Relaxed structures: Fm-3m Au(100) on P4/mmm TiAlN2(110) [rock salt (100)]

2 cells of Au(100) on 1 of TiAlN2(110), with [010] along [1-10]; the film is strained by +2.3% and +0.5% in the plane and −2.6% along its normal. The learned potential PET-MAD placed the film on the substrate, for up to three pairs of terminations. DFT then relaxed up to 6 Å on each side of the interface, with the rest of the substrate held and the rest of the film rigid, and the same atoms of each slab alone.

The interface (Al6Au12N12Ti6), relaxed in r2SCAN+rVV10:
36
Lattice="4.1343 0 0 0 4.2066 0 0 0 38.4" pbc="T T F"
N 2.066 2.101 7.581
Al 2.068 0.001 7.799
Ti 4.133 2.103 7.796
N 4.132 4.206 7.776
Al 0 0 9.788
N 2.066 0 9.806
Ti 2.065 2.101 9.804
N 4.132 2.102 9.76
Al 2.068 0.001 11.847
N 4.133 0.001 11.836
N 2.066 2.103 11.848
Ti 4.133 2.102 11.825
N 2.064 0.002 13.888
Al 4.131 0.002 13.93
N 4.131 2.106 13.884
Ti 2.063 2.106 13.96
N 4.129 0.005 15.904
Al 2.062 0.003 16.022
N 2.062 2.109 15.998
Ti 4.129 2.107 16.016
N 2.056 0.01 17.948
Ti 2.063 2.096 18.039
N 4.127 2.116 18.081
Al 4.13 4.2 18.306
Au 4.001 0.158 20.824
Au 1.933 2.267 20.839
Au 1.922 0.173 22.865
Au 3.988 2.272 22.867
Au 3.983 0.176 24.841
Au 1.915 2.281 24.836
Au 1.91 0.181 26.814
Au 3.978 2.284 26.814
Au 3.973 0.175 28.832
Au 1.906 2.278 28.832
Au 1.907 0.176 30.812
Au 3.974 2.279 30.812

The strained slab of Fm-3m Au(100) alone (Au12), relaxed in r2SCAN+rVV10:
12
Lattice="4.1343 0 0 0 4.2066 0 0 0 23.04" pbc="T T F"
Au 3.903 0.23 6.557
Au 1.836 2.331 6.558
Au 1.835 0.229 8.541
Au 3.902 2.334 8.541
Au 3.902 0.231 10.528
Au 1.835 2.334 10.529
Au 1.835 0.231 12.523
Au 3.903 2.334 12.523
Au 3.898 0.225 14.541
Au 1.831 2.328 14.541
Au 1.832 0.226 16.521
Au 3.9 2.329 16.521
